Relaxed point defects in Na2NbTaTe4 (Pmmn)

Each is one defect in a periodic cell, named by the atoms that it adds and removes. Nearby atoms may have rearranged, and its site needn't be the most stable one. Unless it was free, the lattice is the bulk crystal's, which may come from another functional.

One Ta vacancy (Na16Nb8Ta7Te32, charge +1), relaxed in r2SCAN+rVV10:
63
Lattice="-7.5803 0 6.5664 7.5803 0 6.5664 0 16.0325 0" pbc="T T T"
Nb 0.947 4.009 1.633
Na 0.949 8.13 1.653
Na 0.947 15.918 1.653
Te -1.004 10.273 2.78
Te 2.894 10.275 2.779
Te -1.004 13.776 2.78
Te 2.897 13.778 2.781
Te 0.948 2.241 3.835
Te -2.854 2.264 3.843
Te -2.853 5.753 3.843
Te 0.948 5.776 3.835
Nb -4.785 12.025 4.794
Ta -0.94 4.008 4.948
Ta 2.834 4.009 4.948
Na -4.795 8.029 4.923
Na -0.995 8.046 4.904
Na 2.898 8.043 4.899
Na -4.795 16.021 4.923
Na -0.995 16.003 4.904
Na 2.901 16.006 4.899
Ta -4.75 4.009 4.967
Nb -1.049 12.024 4.971
Nb 2.946 12.025 4.971
Te -6.637 10.273 5.959
Te 0.95 10.271 5.974
Te -6.637 13.777 5.959
Te 0.949 13.778 5.975
Te -2.94 10.274 6.069
Te 4.835 10.273 6.068
Te -2.94 13.776 6.069
Te 4.836 13.776 6.07
Te -4.753 2.223 7.116
Te -0.959 2.229 7.099
Te 2.852 2.229 7.099
Te 6.647 2.222 7.118
Te -4.753 5.795 7.116
Te -0.959 5.788 7.099
Te 2.853 5.788 7.099
Te 6.646 5.794 7.117
Na 0.946 7.977 8.149
Na 0.947 0.041 8.151
Nb -2.854 4.009 8.181
Nb 0.947 4.009 8.167
Nb 4.747 4.008 8.184
Na 4.78 8.009 8.25
Ta 0.945 12.024 8.158
Na -2.889 0.011 8.251
Na 4.781 0.008 8.251
Na -2.891 8.007 8.252
Ta -2.779 12.025 8.281
Ta 4.671 12.024 8.281
Te -0.91 10.211 9.23
Te 2.8 10.212 9.232
Te -0.909 13.838 9.23
Te 2.8 13.836 9.231
Te -2.832 2.267 10.407
Te 0.95 2.264 10.386
Te -2.831 5.749 10.407
Te 0.948 5.754 10.386
Nb -0.905 12.024 11.357
Ta -0.933 4.008 11.534
Na -0.896 8.023 11.482
Na -0.893 16.027 11.482

One Ta vacancy (Na16Nb8Ta7Te32, charge -1), relaxed in r2SCAN+rVV10:
63
Lattice="-7.5803 0 6.5664 7.5803 0 6.5664 0 16.0325 0" pbc="T T T"
Na 0.943 8.163 1.648
Na 0.943 15.884 1.647
Nb 0.946 4.009 1.651
Te -1.006 10.298 2.781
Te 2.898 10.299 2.782
Te -1.005 13.75 2.782
Te 2.899 13.752 2.784
Te 0.947 2.228 3.835
Te -2.853 2.254 3.841
Te -2.852 5.762 3.842
Te 0.946 5.788 3.837
Nb -4.771 12.025 4.774
Ta -0.941 4.008 4.93
Ta 2.834 4.008 4.93
Na -4.794 8.036 4.925
Na -1.009 8.072 4.904
Na 2.895 8.068 4.898
Na -4.795 16.014 4.927
Na -1.01 15.978 4.905
Na 2.896 15.984 4.899
Ta -4.746 4.008 4.956
Nb -1.051 12.024 5.011
Nb 2.948 12.024 5.015
Te -6.637 10.279 5.931
Te -6.639 13.771 5.928
Te 0.946 10.26 5.975
Te 0.946 13.789 5.973
Te -2.947 10.28 6.085
Te 4.835 10.269 6.075
Te -2.946 13.769 6.084
Te 4.835 13.78 6.073
Te -4.754 2.227 7.12
Te -0.959 2.236 7.095
Te 2.856 2.235 7.094
Te 6.649 2.227 7.116
Te -4.754 5.79 7.118
Te -0.959 5.781 7.094
Te 2.856 5.782 7.093
Te 6.649 5.79 7.115
Na 0.95 0.048 8.144
Na 0.95 7.968 8.144
Nb -2.853 4.009 8.197
Nb 0.949 4.009 8.182
Nb 4.749 4.009 8.197
Ta 0.947 12.026 8.155
Na -2.897 8.021 8.255
Na 4.791 8.02 8.253
Ta -2.743 12.026 8.299
Ta 4.646 12.025 8.273
Na -2.895 16.029 8.255
Na 4.793 16.028 8.253
Te -0.894 10.191 9.227
Te 2.795 10.2 9.226
Te 2.795 13.85 9.228
Te -0.893 13.859 9.23
Te -2.833 2.256 10.407
Te 0.952 2.257 10.389
Te -2.833 5.761 10.409
Te 0.951 5.759 10.389
Nb -0.936 12.024 11.334
Ta -0.935 4.008 11.519
Na -0.888 8.029 11.48
Na -0.887 16.022 11.481

One Ta vacancy (Na16Nb8Ta7Te32, charge -3, atomic moments summing to 1.7 μB), relaxed in r2SCAN+rVV10:
63
Lattice="-7.5803 0 6.5664 7.5803 0 6.5664 0 16.0325 0" pbc="T T T"
Na 0.94 8.216 1.644
Na 0.94 15.832 1.643
Nb 0.946 4.009 1.651
Te -1 10.294 2.765
Te 2.889 10.295 2.755
Te -1 13.756 2.766
Te 2.888 13.755 2.756
Te -2.853 2.249 3.842
Te 0.948 2.225 3.838
Te -2.852 5.768 3.843
Te 0.948 5.792 3.839
Nb -4.744 12.025 4.733
Ta -0.943 4.008 4.927
Ta 2.838 4.008 4.928
Na -4.803 8.097 4.926
Na -1.017 8.135 4.909
Na 2.91 8.142 4.898
Na -1.017 15.915 4.91
Na 2.91 15.907 4.899
Na -4.803 15.952 4.927
Ta -4.746 4.008 4.954
Nb -1.049 12.024 4.997
Nb 2.942 12.024 4.991
Te -6.629 10.288 5.983
Te 0.947 10.272 5.982
Te -6.629 13.762 5.983
Te 0.946 13.777 5.981
Te -2.935 10.282 6.083
Te 4.829 10.283 6.08
Te -2.934 13.767 6.082
Te 4.829 13.766 6.08
Te -4.753 2.225 7.118
Te -0.962 2.236 7.094
Te 2.854 2.232 7.091
Te 6.645 2.226 7.117
Te -4.753 5.793 7.117
Te -0.962 5.781 7.093
Te 2.854 5.785 7.09
Te 6.645 5.792 7.116
Na 0.941 0.014 8.137
Na 0.941 8.003 8.137
Nb -2.855 4.009 8.205
Nb 0.948 4.009 8.185
Nb 4.745 4.009 8.201
Ta 0.945 12.025 8.186
Na -2.892 8.068 8.25
Na 4.785 8.072 8.25
Ta -2.727 12.025 8.287
Ta 4.621 12.025 8.287
Na -2.893 15.981 8.25
Na 4.786 15.977 8.25
Te -0.893 10.177 9.231
Te 2.784 10.177 9.229
Te -0.893 13.872 9.232
Te 2.784 13.873 9.23
Te -2.832 2.247 10.412
Te 0.949 2.254 10.393
Te -2.832 5.769 10.413
Te 0.95 5.763 10.393
Nb -0.938 12.024 11.301
Ta -0.937 4.008 11.519
Na -0.868 8.098 11.493
Na -0.869 15.952 11.494

One Ta vacancy (Na16Nb8Ta7Te32, charge -5), relaxed in r2SCAN+rVV10:
63
Lattice="-7.5803 0 6.5664 7.5803 0 6.5664 0 16.0325 0" pbc="T T T"
Na 0.94 8.211 1.638
Na 0.939 15.836 1.636
Nb 0.946 4.011 1.711
Te 2.889 10.283 2.745
Te -1 10.283 2.761
Te -0.997 13.766 2.765
Te 2.889 13.77 2.751
Te 0.946 2.197 3.846
Te -2.85 2.232 3.851
Te -2.85 5.784 3.855
Te 0.945 5.819 3.851
Nb -4.725 12.023 4.719
Ta -4.743 4.007 4.915
Ta -0.934 4.006 4.885
Ta 2.83 4.007 4.884
Na -4.805 8.104 4.928
Na -1.012 8.152 4.922
Na 2.906 8.151 4.898
Na -4.804 15.948 4.929
Na -1.011 15.899 4.924
Na 2.908 15.901 4.902
Nb -1.056 12.022 5.009
Nb 2.949 12.023 4.995
Te -6.627 10.292 5.984
Te 0.951 10.281 5.996
Te -6.628 13.76 5.978
Te 0.95 13.765 5.993
Te -2.935 10.279 6.078
Te 4.822 10.279 6.072
Te -2.934 13.769 6.073
Te 4.823 13.769 6.068
Te -4.759 2.24 7.114
Te 2.858 2.246 7.087
Te 6.649 2.24 7.116
Te -0.963 2.252 7.09
Te -4.759 5.778 7.11
Te -0.962 5.765 7.086
Te 2.858 5.771 7.082
Te 6.649 5.779 7.112
Na 0.939 0.02 8.132
Na 0.94 7.995 8.133
Nb -2.861 4.01 8.249
Nb 0.951 4.01 8.218
Nb 4.752 4.01 8.247
Na -2.898 8.053 8.24
Na 4.787 8.062 8.242
Ta 0.941 12.025 8.221
Na -2.897 15.995 8.238
Na 4.791 15.984 8.243
Ta -2.714 12.027 8.267
Ta 4.607 12.026 8.266
Te -0.906 10.171 9.231
Te 2.791 10.172 9.226
Te -0.904 13.879 9.235
Te 2.79 13.877 9.229
Te -2.829 2.233 10.42
Te 0.95 2.243 10.397
Te -2.829 5.784 10.424
Te 0.95 5.775 10.399
Nb -0.958 12.023 11.292
Ta -0.936 4.007 11.484
Na -0.868 8.105 11.501
Na -0.867 15.947 11.501

One Ta vacancy (Na16Nb8Ta7Te32, charge -2, atomic moments summing to 0.7 μB), relaxed in r2SCAN+rVV10:
63
Lattice="-7.5803 0 6.5664 7.5803 0 6.5664 0 16.0325 0" pbc="T T T"
Nb 0.946 4.007 1.646
Na 0.944 8.194 1.65
Na 0.944 15.855 1.651
Te -0.997 10.292 2.767
Te 2.892 10.291 2.766
Te -0.998 13.757 2.766
Te 2.892 13.758 2.763
Te 0.947 2.231 3.836
Te -2.854 2.253 3.849
Te -2.854 5.765 3.847
Te 0.946 5.786 3.834
Nb -4.751 12.025 4.781
Ta -0.941 4.01 4.932
Ta 2.838 4.009 4.93
Na -4.812 8.069 4.918
Na -1.008 8.1 4.9
Na 2.902 8.096 4.895
Na -1.008 15.949 4.9
Na -4.812 15.98 4.918
Na 2.902 15.952 4.894
Ta -4.751 4.009 4.953
Nb -1.054 12.025 4.999
Nb 2.951 12.026 4.997
Te -6.634 10.278 5.981
Te 0.949 10.267 5.971
Te -6.633 13.772 5.983
Te 0.949 13.783 5.972
Te -2.931 10.266 6.071
Te 4.823 10.264 6.074
Te -2.931 13.783 6.072
Te 4.823 13.787 6.075
Te -4.752 2.226 7.114
Te -0.959 2.234 7.094
Te 2.855 2.233 7.093
Te 6.644 2.225 7.116
Te -4.753 5.791 7.116
Te -0.959 5.784 7.096
Te 2.855 5.783 7.095
Te 6.644 5.791 7.118
Na 0.947 0.019 8.148
Na 0.947 7.998 8.148
Nb -2.853 4.008 8.201
Nb 0.948 4.008 8.182
Nb 4.747 4.008 8.205
Na -2.89 8.046 8.247
Ta 0.946 12.024 8.156
Na -2.89 16.004 8.247
Na 4.782 8.047 8.262
Ta -2.753 12.024 8.262
Ta 4.646 12.024 8.263
Na 4.782 16.003 8.263
Te -0.902 10.207 9.236
Te 2.794 10.208 9.234
Te -0.902 13.842 9.234
Te 2.794 13.841 9.233
Te -2.83 2.252 10.411
Te 0.947 2.255 10.389
Te -2.83 5.765 10.409
Te 0.947 5.762 10.388
Nb -0.938 12.026 11.35
Ta -0.936 4.009 11.52
Na -0.874 8.069 11.488
Na -0.873 15.979 11.486

One Ta vacancy (Na16Nb8Ta7Te32, charge -4, atomic moments summing to 0.8 μB), relaxed in r2SCAN+rVV10:
63
Lattice="-7.5803 0 6.5664 7.5803 0 6.5664 0 16.0325 0" pbc="T T T"
Na 0.94 8.211 1.64
Na 0.94 15.838 1.64
Nb 0.947 4.009 1.689
Te -1.005 10.283 2.767
Te 2.894 10.284 2.757
Te -1.005 13.767 2.767
Te 2.894 13.766 2.757
Te -2.851 2.243 3.85
Te 0.946 2.213 3.847
Te 0.946 5.804 3.848
Te -2.851 5.773 3.851
Nb -4.743 12.025 4.718
Ta -4.747 4.008 4.927
Ta -0.939 4.008 4.898
Ta 2.835 4.008 4.896
Na -4.8 8.094 4.927
Na -1.021 8.14 4.923
Na 2.912 8.141 4.904
Na -1.02 15.91 4.923
Na 2.913 15.909 4.905
Na -4.8 15.955 4.928
Nb -1.049 12.024 4.998
Nb 2.944 12.024 4.992
Te -6.628 10.283 5.978
Te 0.949 10.274 5.984
Te -6.629 13.766 5.977
Te 0.949 13.775 5.983
Te -2.936 10.285 6.083
Te 4.828 10.282 6.081
Te -2.935 13.765 6.082
Te 4.827 13.767 6.08
Te -4.757 2.236 7.112
Te -0.964 2.249 7.089
Te 2.856 2.246 7.085
Te 6.648 2.238 7.113
Te -4.757 5.781 7.111
Te -0.964 5.768 7.088
Te 2.856 5.772 7.084
Te 6.648 5.78 7.112
Na 0.94 0.025 8.128
Na 0.94 7.992 8.128
Nb -2.863 4.009 8.233
Nb 0.948 4.009 8.208
Nb 4.752 4.009 8.231
Na -2.892 8.06 8.242
Na 4.786 8.06 8.246
Ta 0.945 12.025 8.193
Na -2.893 15.99 8.242
Na 4.787 15.988 8.246
Ta -2.721 12.025 8.292
Ta 4.615 12.025 8.29
Te -0.894 10.167 9.232
Te 2.785 10.166 9.226
Te -0.894 13.883 9.232
Te 2.784 13.884 9.226
Te -2.831 2.242 10.417
Te 0.95 2.248 10.396
Te -2.83 5.775 10.418
Te 0.95 5.769 10.397
Nb -0.941 12.024 11.29
Ta -0.936 4.008 11.492
Na -0.871 8.095 11.499
Na -0.871 15.955 11.5

One Nb vacancy (Na16Nb7Ta8Te32, charge -3, atomic moments summing to 1.3 μB), relaxed in r2SCAN+rVV10:
63
Lattice="-7.5803 0 6.5664 7.5803 0 6.5664 0 16.0325 0" pbc="T T T"
Na 0.943 0.196 1.635
Na 0.942 7.821 1.636
Ta 0.948 12.025 1.601
Te -0.936 10.258 2.715
Te 2.831 10.257 2.714
Te -0.936 13.793 2.714
Te 2.831 13.794 2.714
Te -2.759 2.259 3.785
Te -2.759 5.759 3.786
Te 0.949 2.298 3.861
Te 0.948 5.721 3.862
Na -0.871 0.071 4.914
Na 2.771 0.074 4.915
Ta -4.616 4.009 4.882
Na -0.873 7.948 4.915
Na 2.771 7.944 4.915
Nb -4.736 12.026 4.935
Nb -0.938 12.026 4.92
Nb 2.836 12.025 4.918
Na -4.687 0.113 4.95
Na -4.688 7.906 4.952
Ta -0.957 4.009 5.096
Ta 2.853 4.009 5.098
Te -6.631 10.233 6.015
Te -2.831 10.248 6.015
Te 4.729 10.248 6.013
Te 0.95 10.256 6.034
Te -6.632 13.819 6.016
Te -2.831 13.803 6.016
Te 0.95 13.794 6.035
Te 4.728 13.802 6.013
Te -4.712 2.273 7.088
Te 6.611 2.277 7.084
Te -4.713 5.744 7.088
Te 6.609 5.742 7.085
Te -0.907 2.162 7.153
Te 2.801 2.162 7.155
Te -0.908 5.856 7.153
Te 2.802 5.856 7.155
Na 4.794 0.072 8.149
Nb -2.731 4.009 8.134
Nb 4.627 4.009 8.133
Na -2.894 0.07 8.162
Nb 0.947 4.009 8.176
Na -2.896 7.947 8.161
Na 4.793 7.947 8.152
Ta -2.85 12.025 8.182
Ta 0.95 12.025 8.204
Ta 4.747 12.025 8.179
Na 0.945 0.018 8.268
Na 0.945 8.001 8.268
Te -0.958 10.262 9.302
Te 2.857 10.26 9.301
Te -0.958 13.789 9.302
Te 2.857 13.791 9.3
Te -2.925 2.261 10.353
Te 0.95 2.288 10.433
Te 0.95 5.731 10.433
Te -2.925 5.757 10.352
Ta -1.066 4.01 11.444
Na -0.996 0.113 11.515
Na -0.997 7.905 11.515
Nb -0.946 12.026 11.503

One Nb vacancy (Na16Nb7Ta8Te32, charge -2, atomic moments summing to 0.6 μB), relaxed in r2SCAN+rVV10:
63
Lattice="-7.5803 0 6.5664 7.5803 0 6.5664 0 16.0325 0" pbc="T T T"
Na 0.944 0.177 1.642
Na 0.941 7.839 1.641
Ta 0.949 12.026 1.599
Te -0.933 10.26 2.711
Te 2.828 10.259 2.716
Te -0.932 13.79 2.713
Te 2.827 13.793 2.716
Te -2.746 2.271 3.771
Te -2.747 5.747 3.771
Te 0.949 2.293 3.894
Te 0.949 5.725 3.894
Na -0.874 0.035 4.906
Na 2.777 0.035 4.919
Ta -4.608 4.009 4.885
Na -0.874 7.983 4.906
Na 2.776 7.982 4.917
Nb -4.738 12.025 4.94
Nb -0.939 12.024 4.919
Nb 2.837 12.026 4.921
Na -4.685 0.09 4.953
Na -4.685 7.927 4.952
Ta -0.954 4.009 5.132
Ta 2.846 4.008 5.136
Te -6.631 10.23 6.017
Te -2.831 10.249 6.017
Te 0.949 10.261 6.04
Te 4.733 10.251 6.012
Te -6.632 13.821 6.017
Te -2.831 13.801 6.015
Te 0.948 13.79 6.039
Te 4.733 13.8 6.011
Te -4.718 2.273 7.082
Te 6.615 2.277 7.076
Te -4.721 5.743 7.082
Te 6.61 5.746 7.073
Te -0.906 2.138 7.156
Te 2.8 2.138 7.161
Te -0.906 5.881 7.156
Te 2.799 5.88 7.16
Nb -2.726 4.009 8.086
Nb 4.621 4.01 8.088
Na -2.907 0.038 8.165
Na 4.809 0.04 8.154
Nb 0.947 4.009 8.153
Na -2.91 7.978 8.166
Na 4.803 7.98 8.153
Ta -2.855 12.026 8.183
Ta 0.951 12.026 8.212
Ta 4.747 12.026 8.18
Na 0.942 8.04 8.278
Na 0.942 16.01 8.277
Te -0.964 10.266 9.303
Te 2.862 10.262 9.306
Te -0.964 13.786 9.304
Te 2.862 13.79 9.307
Te -2.939 2.274 10.34
Te -2.939 5.743 10.34
Te 0.951 2.295 10.429
Te 0.95 5.722 10.43
Ta -1.073 4.008 11.449
Na -0.993 0.091 11.504
Na -0.996 7.929 11.5
Nb -0.941 12.025 11.503

One Nb vacancy (Na16Nb7Ta8Te32, charge -4, atomic moments summing to 0.4 μB), relaxed in r2SCAN+rVV10:
63
Lattice="-7.5803 0 6.5664 7.5803 0 6.5664 0 16.0325 0" pbc="T T T"
Na 0.945 0.188 1.625
Na 0.944 7.829 1.625
Ta 0.946 12.025 1.638
Te -0.931 10.235 2.702
Te 2.824 10.236 2.703
Te -0.932 13.816 2.702
Te 2.824 13.814 2.702
Te -2.756 2.255 3.788
Te -2.757 5.762 3.788
Te 0.947 2.281 3.874
Te 0.946 5.739 3.875
Na -0.869 0.034 4.93
Na 2.771 0.035 4.925
Ta -4.616 4.009 4.88
Na -0.87 7.985 4.931
Na 2.77 7.984 4.926
Nb -4.744 12.025 4.894
Nb -0.939 12.025 4.86
Nb 2.838 12.026 4.862
Na -4.682 0.077 4.959
Na -4.682 7.941 4.959
Ta -0.954 4.009 5.092
Ta 2.85 4.01 5.088
Te -6.632 10.245 6.023
Te -2.829 10.272 6.02
Te 0.95 10.285 6.047
Te 4.725 10.27 6.021
Te -6.632 13.806 6.023
Te -2.829 13.778 6.02
Te 0.95 13.766 6.047
Te 4.725 13.781 6.021
Te 2.799 2.165 7.148
Te -4.703 2.264 7.079
Te 6.601 2.269 7.079
Te -4.705 5.751 7.08
Te 6.599 5.751 7.078
Te 2.799 5.853 7.148
Te -0.907 2.164 7.151
Te -0.907 5.854 7.151
Na -2.889 0.049 8.149
Na 4.787 0.058 8.14
Nb -2.734 4.009 8.136
Nb 4.627 4.009 8.135
Na -2.891 7.968 8.148
Na 4.787 7.962 8.14
Nb 0.946 4.009 8.179
Ta -2.856 12.025 8.233
Ta 4.751 12.025 8.231
Na 0.947 0.002 8.253
Na 0.947 8.016 8.254
Ta 0.949 12.025 8.273
Te -0.965 10.242 9.302
Te 2.862 10.241 9.3
Te -0.965 13.808 9.302
Te 2.862 13.809 9.3
Te -2.925 2.255 10.355
Te 0.95 2.281 10.435
Te 0.95 5.737 10.435
Te -2.925 5.764 10.354
Ta -1.066 4.009 11.444
Na -0.991 0.078 11.525
Na -0.991 7.94 11.524
Nb -0.942 12.025 11.464

One Te vacancy (Na16Nb8Ta8Te31, charge -2), loosely relaxed in r2SCAN+rVV10:
63
Lattice="-7.5803 0 6.5664 7.5803 0 6.5664 0 16.0325 0" pbc="T T T"
Nb 0.949 3.995 1.651
Na 0.951 8.068 1.671
Ta 0.946 12.057 1.67
Na 0.955 16.01 1.669
Te -0.973 10.318 2.784
Te 2.871 10.328 2.793
Te -0.931 13.779 2.825
Te 2.832 13.774 2.828
Te -2.821 2.219 3.842
Te -2.845 5.756 3.831
Te 0.947 5.771 3.848
Te 0.948 2.229 3.855
Ta -4.725 3.987 4.928
Na -0.995 7.997 4.917
Na 2.879 7.996 4.917
Na -4.745 8.058 4.888
Nb -4.743 12.082 4.906
Na -4.735 16.002 4.894
Ta -0.941 3.995 4.957
Ta 2.837 3.996 4.958
Na -0.823 15.917 5.009
Na 2.713 15.912 5.008
Nb -0.831 12.021 5.105
Nb 2.709 12.03 5.128
Te 0.941 10.077 5.981
Te -6.631 10.312 6.033
Te -2.854 10.288 5.99
Te 4.74 10.292 5.992
Te -2.808 13.858 6.018
Te 4.703 13.859 6.024
Te -6.633 13.829 6.051
Te -4.743 2.222 7.102
Te -0.947 2.203 7.106
Te 2.841 2.201 7.106
Te 6.644 2.218 7.102
Te -4.737 5.768 7.101
Te -0.953 5.781 7.11
Te 2.848 5.781 7.112
Te 6.636 5.767 7.101
Ta 0.96 12.08 7.852
Ta -2.814 12.058 8.142
Na 0.944 15.958 8.068
Nb -2.839 3.991 8.204
Nb 0.947 3.991 8.18
Nb 4.738 3.989 8.201
Na 0.943 7.994 8.214
Na -2.825 8.073 8.203
Na 4.724 8.064 8.202
Ta 4.715 12.059 8.151
Na -2.88 16.011 8.229
Na 4.777 16.013 8.231
Te -0.881 10.346 9.238
Te 2.784 10.337 9.237
Te -0.891 13.809 9.193
Te 2.793 13.813 9.196
Te -2.866 2.22 10.407
Te 0.947 2.228 10.384
Te -2.838 5.759 10.399
Te 0.947 5.751 10.405
Ta -0.96 3.986 11.495
Na -0.943 8.066 11.456
Nb -0.942 12.082 11.477
Na -0.958 16.001 11.455

One Te vacancy (Na16Nb8Ta8Te31, charge -1, atomic moments summing to 0.9 μB), relaxed in r2SCAN+rVV10:
63
Lattice="-7.5803 0 6.5664 7.5803 0 6.5664 0 16.0325 0" pbc="T T T"
Nb 0.949 3.999 1.641
Na 0.95 8.073 1.642
Ta 0.946 12.05 1.63
Na 0.944 16.004 1.642
Te -0.953 10.299 2.756
Te 2.845 10.303 2.763
Te -0.921 13.781 2.807
Te 2.811 13.782 2.809
Te -2.833 2.234 3.845
Te 0.949 2.227 3.847
Te -2.847 5.756 3.838
Te 0.948 5.765 3.835
Ta -4.739 3.994 4.944
Ta -0.942 3.999 4.944
Ta 2.841 4 4.944
Na -0.98 8.022 4.908
Na 2.875 8.019 4.911
Na -4.753 8.064 4.903
Nb -4.741 12.071 4.901
Na -4.727 15.988 4.901
Na -0.875 15.925 4.985
Na 2.772 15.928 4.984
Nb -0.917 12.006 5.051
Nb 2.808 12.011 5.059
Te 0.946 10.162 5.965
Te -6.633 10.303 6.01
Te -2.876 10.274 6.018
Te 4.767 10.275 6.019
Te -6.634 13.824 6.025
Te -2.815 13.837 6.042
Te 4.711 13.84 6.043
Te -4.74 2.224 7.109
Te -0.945 2.217 7.106
Te 2.842 2.218 7.106
Te 6.637 2.225 7.108
Te -4.736 5.777 7.106
Te -0.955 5.776 7.108
Te 2.852 5.775 7.109
Te 6.636 5.776 7.104
Ta 0.95 12.049 7.953
Na 0.949 15.976 8.126
Nb -2.842 3.994 8.202
Nb 0.949 4 8.196
Nb 4.741 3.994 8.203
Na 0.943 8.014 8.199
Na -2.841 8.069 8.214
Na 4.735 8.062 8.212
Ta -2.838 12.051 8.185
Ta 4.73 12.05 8.184
Na -2.886 16.006 8.236
Na 4.78 16.008 8.238
Te -0.899 10.324 9.25
Te 2.793 10.319 9.249
Te -0.905 13.806 9.199
Te 2.801 13.807 9.2
Te -2.851 2.234 10.41
Te 0.951 2.231 10.394
Te -2.834 5.756 10.403
Te 0.949 5.759 10.404
Ta -0.943 3.992 11.508
Na -0.933 8.068 11.467
Nb -0.947 12.071 11.468
Na -0.956 15.99 11.462

One interstitial Ta atom (Na16Nb8Ta9Te32, charge +1), relaxed in r2SCAN+rVV10:
65
Lattice="-7.5803 0 6.5664 7.5803 0 6.5664 0 16.0325 0" pbc="T T T"
Ta 0.992 12.02 1.546
Nb 0.974 4.005 1.618
Na 0.98 0.09 1.68
Na 0.982 7.925 1.68
Te -0.892 10.264 2.698
Te 2.861 10.284 2.73
Te -0.889 13.781 2.696
Te 2.858 13.76 2.728
Te -2.819 2.266 3.81
Te 0.986 2.265 3.83
Te -2.818 5.748 3.808
Te 0.985 5.748 3.829
Na 2.862 0.022 4.929
Na -4.705 0.119 4.853
Na -0.934 0.123 4.852
Ta -4.712 4.008 4.937
Ta -0.924 4.007 4.935
Ta 2.884 4.007 4.94
Na -4.704 7.894 4.854
Na -0.933 7.89 4.854
Na 2.863 7.989 4.927
Nb -4.727 12.023 4.922
Nb -0.916 12.023 4.92
Nb 2.453 12.024 5.148
Te -2.821 10.131 5.82
Te -2.821 13.914 5.822
Te 4.757 10.271 6.043
Te 4.761 13.775 6.045
Te -6.447 10.092 6.083
Te 0.803 10.091 6.084
Te -6.445 13.953 6.087
Te 0.802 13.954 6.086
Te -4.706 2.238 7.101
Te -0.934 2.238 7.1
Te 2.867 2.232 7.1
Te 6.654 2.231 7.1
Te -4.706 5.775 7.103
Te -0.933 5.774 7.101
Te 2.867 5.78 7.101
Te 6.656 5.781 7.102
Ta -2.815 12.022 7.75
Ta 0.942 12.022 8.11
Na -2.822 0.012 8.174
Na 4.757 0.026 8.21
Na 0.956 0.089 8.248
Nb -2.82 4.006 8.201
Nb 0.967 4.006 8.186
Nb 4.761 4.006 8.176
Na 0.958 7.924 8.245
Na -2.821 7.996 8.173
Na 4.755 7.987 8.208
Ta 4.762 12.023 8.22
Te -0.921 10.283 9.298
Te 2.829 10.267 9.262
Te -0.918 13.761 9.299
Te 2.829 13.779 9.26
Te -2.819 2.24 10.395
Te 0.959 2.266 10.399
Te 0.958 5.749 10.398
Te -2.819 5.772 10.394
Ta -2.822 12.023 10.408
Na -0.92 0.022 11.497
Ta -0.942 4.007 11.508
Na -0.925 7.989 11.492
Nb -0.521 12.024 11.718

One interstitial Ta atom (Na16Nb8Ta9Te32, charge -1), relaxed in r2SCAN+rVV10:
65
Lattice="-7.5803 0 6.5664 7.5803 0 6.5664 0 16.0325 0" pbc="T T T"
Nb 0.96 4.007 1.579
Na 1.066 8.074 1.61
Na 1.062 15.966 1.611
Ta 1.366 12.023 1.69
Te -0.872 10.333 2.536
Te -0.875 13.711 2.536
Te 3.137 10.262 2.808
Te 3.136 13.785 2.808
Te -2.845 2.261 3.785
Te 0.97 2.256 3.779
Te -2.845 5.751 3.786
Te 0.971 5.758 3.78
Na -0.95 0.057 4.769
Na -0.949 7.958 4.767
Nb -4.58 12.022 4.841
Nb -1 12.021 4.822
Na 2.824 0.035 4.89
Na -4.776 0.058 4.913
Ta -4.743 4.006 4.91
Ta -0.935 4.006 4.884
Ta 2.875 4.006 4.896
Na -4.778 7.952 4.913
Na 2.827 7.978 4.89
Nb 2.536 12.023 5.061
Te -2.808 10.114 5.82
Te -2.807 13.93 5.819
Te 0.791 10.121 5.965
Te -6.466 10.262 6.038
Te -6.468 13.782 6.037
Te 0.79 13.924 5.964
Te 4.536 10.207 6.12
Te 4.536 13.839 6.121
Nb 6.612 12.022 6.692
Te -4.709 2.237 7.084
Te -0.932 2.245 7.051
Te 2.857 2.238 7.069
Te 6.657 2.21 7.068
Te -4.707 5.775 7.083
Te -0.934 5.767 7.05
Te 2.857 5.775 7.067
Te 6.656 5.803 7.066
Ta -2.708 12.023 7.805
Ta 1.034 12.023 8.028
Nb 4.767 4.007 8.144
Na -2.731 8.025 8.127
Na -2.733 16.022 8.127
Na 4.745 0 8.225
Na 0.908 0.052 8.167
Nb -2.815 4.006 8.181
Nb 0.957 4.007 8.166
Na 0.907 7.957 8.167
Na 4.744 8.014 8.227
Ta 4.42 12.021 8.339
Te -0.865 10.285 9.174
Te -0.865 13.762 9.174
Te 2.712 10.153 9.319
Te 2.714 13.891 9.319
Te -2.806 2.233 10.376
Te 0.936 2.247 10.374
Te -2.805 5.779 10.376
Te 0.936 5.765 10.375
Ta -2.482 12.023 10.615
Ta -0.94 4.006 11.49
Na -0.939 8.244 11.496
Na -0.942 15.81 11.496
